Relaxed structures: P63/mmc NbSe2(0001) on P4/nmm CuMnAs(110)

6 cells of NbSe2(0001) on 2 of CuMnAs(110), with [1-100] along [001]; the film is strained by +4.4% and +2.7% in the plane and −2.5% along its normal. The learned potential PET-MAD placed the film on the substrate, for up to three pairs of terminations. DFT then relaxed up to 6 Å on each side of the interface, with the rest of the substrate held and the rest of the film rigid, and the same atoms of each slab alone.

The interface (20 As, 20 Cu, 20 Mn, 12 Nb and 24 Se atoms), relaxed in r2SCAN+rVV10:
96
Lattice="0 6.2691 0 -10.6823 0 0 0 0 38.4" pbc="T T F"
As -8.012 1.655 7.684
As -2.671 1.655 7.684
Mn -5.341 2.13 7.684
Mn 0 2.13 7.684
Mn -8.012 4.139 7.684
Mn -2.671 4.139 7.684
As -5.341 4.614 7.684
As 0 4.614 7.684
Cu -9.347 0 9.019
Cu -6.676 0 9.019
Cu -4.006 0 9.019
Cu -1.335 0 9.019
As -5.341 1.655 10.355
As 0 1.655 10.355
Mn -8.012 2.13 10.355
Mn -2.671 2.13 10.355
Mn -5.341 4.139 10.355
Mn 0 4.139 10.355
As -8.012 4.614 10.355
As -2.671 4.614 10.355
Cu -9.347 0 11.69
Cu -6.676 0 11.69
Cu -4.006 0 11.69
Cu -1.335 0 11.69
As -8.012 1.655 13.025
As -2.671 1.655 13.025
Mn -5.341 2.13 13.025
Mn 0 2.13 13.025
Mn -8.012 4.139 13.025
Mn -2.671 4.139 13.025
As -5.341 4.614 13.025
As 0 4.614 13.025
Cu -9.347 0 14.361
Cu -6.676 0 14.361
Cu -4.006 0 14.361
Cu -1.335 0 14.361
As -5.329 1.669 15.666
As -0.011 1.669 15.667
Mn -8.012 2.115 15.683
Mn -2.67 2.107 15.711
Mn -10.673 4.157 15.694
Mn -5.35 4.156 15.694
As -8.011 4.605 15.66
As -2.671 4.597 15.659
Cu -9.352 0.005 16.958
Cu -6.671 0.005 16.956
Cu -1.34 0 16.988
Cu -4.001 6.268 16.987
As -8.012 1.668 18.269
Mn -2.668 4.154 18.327
As -10.662 4.62 18.303
As -5.36 4.619 18.304
As -2.67 1.634 18.36
Mn -10.662 2.117 18.393
Mn -5.36 2.117 18.387
Mn -8.012 4.15 18.376
Cu -9.315 0.015 19.542
Cu -6.702 0.018 19.535
Cu -4.013 6.238 19.608
Cu -1.326 6.24 19.61
Se -8.032 4.628 21.152
Se -9.989 1.55 21.313
Se -6.085 1.548 21.328
Se -4.345 4.699 21.516
Se -1.047 4.692 21.506
Se -2.702 1.599 21.623
Nb -8.039 0.504 22.839
Nb -9.799 3.702 22.944
Nb -6.274 3.702 22.952
Nb -0.92 0.477 23.14
Nb -4.473 0.478 23.153
Nb -2.695 3.653 23.241
Se -9.734 1.6 24.525
Se -6.346 1.6 24.533
Se -8.039 4.767 24.498
Se -4.567 4.666 24.727
Se -0.821 4.67 24.719
Se -2.692 1.518 24.791
Se -8.04 2.612 27.661
Se -4.479 2.612 27.661
Se -0.919 2.612 27.661
Se -9.82 5.747 27.661
Se -6.26 5.747 27.661
Se -2.699 5.747 27.661
Nb -8.038 0.527 29.26
Nb -4.477 0.527 29.26
Nb -0.916 0.527 29.26
Nb -9.818 3.661 29.26
Nb -6.257 3.661 29.26
Nb -2.697 3.661 29.26
Se -8.042 2.606 30.881
Se -4.481 2.606 30.881
Se -0.921 2.606 30.881
Se -9.823 5.74 30.881
Se -6.262 5.74 30.881
Se -2.701 5.74 30.881

The strained slab of P63/mmc NbSe2(0001) alone (12 Nb and 24 Se atoms), relaxed in r2SCAN+rVV10:
36
Lattice="0 6.2691 0 -10.6823 0 0 0 0 22.4" pbc="T T F"
Se -9.824 1.53 6.456
Se -6.263 1.53 6.456
Se -2.702 1.53 6.456
Se -8.044 4.665 6.456
Se -4.483 4.665 6.456
Se -0.922 4.665 6.456
Nb -8.044 0.473 8.09
Nb -4.483 0.473 8.09
Nb -0.922 0.473 8.09
Nb -9.824 3.608 8.09
Nb -6.264 3.608 8.09
Nb -2.703 3.608 8.09
Se -9.825 1.531 9.704
Se -6.264 1.531 9.704
Se -2.703 1.531 9.704
Se -8.044 4.666 9.704
Se -4.484 4.666 9.704
Se -0.923 4.666 9.704
Se -8.056 2.624 12.651
Se -4.495 2.624 12.651
Se -0.934 2.624 12.651
Se -9.836 5.759 12.651
Se -6.275 5.759 12.651
Se -2.715 5.759 12.651
Nb -8.053 0.538 14.25
Nb -4.493 0.538 14.25
Nb -0.932 0.538 14.25
Nb -9.834 3.673 14.25
Nb -6.273 3.673 14.25
Nb -2.712 3.673 14.25
Se -8.058 2.617 15.871
Se -4.497 2.617 15.871
Se -0.936 2.617 15.871
Se -9.838 5.752 15.871
Se -6.277 5.752 15.871
Se -2.717 5.752 15.871

The interface (20 As, 20 Cu, 20 Mn, 12 Nb and 24 Se atoms), relaxed in r2SCAN+rVV10:
96
Lattice="0 6.2691 0 -10.6823 0 0 0 0 38.4" pbc="T T F"
Cu -9.347 0 7.243
Cu -6.676 0 7.243
Cu -4.006 0 7.243
Cu -1.335 0 7.243
As -5.341 1.655 8.578
As 0 1.655 8.578
Mn -8.012 2.13 8.578
Mn -2.671 2.13 8.578
Mn -5.341 4.139 8.578
Mn 0 4.139 8.578
As -8.012 4.614 8.578
As -2.671 4.614 8.578
Cu -9.347 0 9.914
Cu -6.676 0 9.914
Cu -4.006 0 9.914
Cu -1.335 0 9.914
As -8.012 1.655 11.249
As -2.671 1.655 11.249
Mn -5.341 2.13 11.249
Mn 0 2.13 11.249
Mn -8.012 4.139 11.249
Mn -2.671 4.139 11.249
As -5.341 4.614 11.249
As 0 4.614 11.249
Cu -9.347 0 12.584
Cu -6.676 0 12.584
Cu -4.006 0 12.584
Cu -1.335 0 12.584
As -5.341 1.655 13.92
As 0 1.655 13.92
Mn -8.012 2.13 13.92
Mn -2.671 2.13 13.92
Mn -5.341 4.139 13.92
Mn 0 4.139 13.92
As -8.012 4.614 13.92
As -2.671 4.614 13.92
Cu -4.009 0.001 15.23
Cu -1.333 0.001 15.23
Cu -9.344 6.268 15.238
Cu -6.679 6.268 15.238
As -2.671 1.668 16.518
Mn -8.012 4.128 16.539
As -10.681 4.614 16.535
As -5.343 4.614 16.535
As -8.012 1.629 16.558
Mn -10.659 2.117 16.577
Mn -5.364 2.117 16.577
Mn -2.671 4.165 16.596
Cu -4.003 0.02 17.898
Cu -1.338 0.02 17.898
Cu -9.341 6.239 17.96
Cu -6.682 6.239 17.961
As -8.012 4.501 19.038
As -5.327 1.652 19.085
As -0.014 1.652 19.085
As -2.671 4.677 19.12
Mn -2.671 2.157 19.328
Mn -10.662 4.187 19.364
Mn -5.362 4.187 19.364
Mn -8.012 1.884 19.601
Se -8.013 0.374 21.844
Se -4.42 0.279 21.943
Se -0.925 0.279 21.942
Se -9.879 3.539 21.922
Se -6.148 3.54 21.922
Se -2.672 3.286 21.997
Nb -8.014 2.418 23.499
Nb -4.493 2.331 23.602
Nb -0.851 2.33 23.603
Nb -2.672 5.512 23.596
Nb -9.784 5.633 23.552
Nb -6.243 5.633 23.552
Se -9.761 3.503 25.123
Se -6.266 3.503 25.123
Se -4.454 0.28 25.218
Se -0.89 0.279 25.218
Se -8.014 0.389 25.155
Se -2.673 3.396 25.179
Se -9.795 1.369 28.187
Se -6.234 1.369 28.187
Se -2.673 1.369 28.187
Se -8.014 4.504 28.187
Se -4.454 4.504 28.187
Se -0.893 4.504 28.187
Nb -8.012 2.418 29.785
Nb -4.451 2.418 29.785
Nb -0.89 2.418 29.785
Nb -9.792 5.553 29.785
Nb -6.231 5.553 29.785
Nb -2.671 5.553 29.785
Se -9.797 1.363 31.406
Se -6.236 1.363 31.406
Se -2.675 1.363 31.406
Se -8.016 4.497 31.406
Se -4.456 4.497 31.406
Se -0.895 4.497 31.406
